Monoclinic TaAt4 from first principles

The starting structure is a guess, made by putting other elements into another crystal's structure, with its cell estimated from like compounds, by learned potentials and a fit to DFT's volumes.

Method
HSE06+D3: hybrid DFT (VASP), gave the structure
r2SCAN+D3(BJ): meta-GGA DFT (our DFT code), relaxed for itself
PET-MAD-S 1.6+D3(BJ): machine-learned potential, relaxed for itself
rVV10: plane-wave DFT (our DFT code), relaxed for itself

Computing times, on virtual CPUs of a shared AMD EPYC server
Method | k-points | One run
HSE06+D3 (VASP) | 2×2×2 | not given
rVV10 (our DFT code) | 4×4×4 | 79 s on 2 CPUs
r2SCAN+D3(BJ) (our DFT code) | 4×4×4 | 83 s on 2 CPUs
r2SCAN+rVV10 (VASP) | 4×4×4 | not given
TASK (VASP) | 4×4×4 | not given
TPSSh (VASP) | 2×2×2 | not given
PET-MAD-S 1.6+D3(BJ) | n/a | under 1 s on 1 CPU
One run is the wall time to compute the 10-atom cell from scratch, at fixed geometry with those k-points, plus any analysis of its bands, orbitals and charges, which differs between methods. Semilocal runs correct the energies, forces and stresses of HSE06+D3 (VASP) for a coarse k-mesh, and a single run's time leaves them out.

HSE06+D3 (VASP): In tests on layered crystals, this functional mostly had a layer's own lattice within 1%, but put the layers 2 to 3% too far apart.

Properties
Formation energy (eV/atom): r2SCAN+D3(BJ) gives −0.562, PET-MAD-S 1.6+D3(BJ) gives −0.453, rVV10 gives −0.383
Bulk modulus (GPa): PET-MAD-S 1.6+D3(BJ) gives 13, rVV10 gives 21
Shear modulus (GPa): PET-MAD-S 1.6+D3(BJ) gives 6, rVV10 gives 10

Stability
At 0 K, rVV10 finds no imaginary vibration at the zone centre.

Structure
data_TaAt4
_symmetry_space_group_name_H-M 'C2/m'
_symmetry_Int_Tables_number 12
_cell_length_a 13.88
_cell_length_b 7.849
_cell_length_c 9.714
_cell_angle_alpha 90
_cell_angle_beta 130.7
_cell_angle_gamma 90
loop_
_atom_site_label
_atom_site_fract_x
_atom_site_fract_y
_atom_site_fract_z
Ta1 0 0.207 0
At1 0.2175 0 0.1737
At2 0.6826 0 0.1475
At3 0.0325 0.2439 0.3136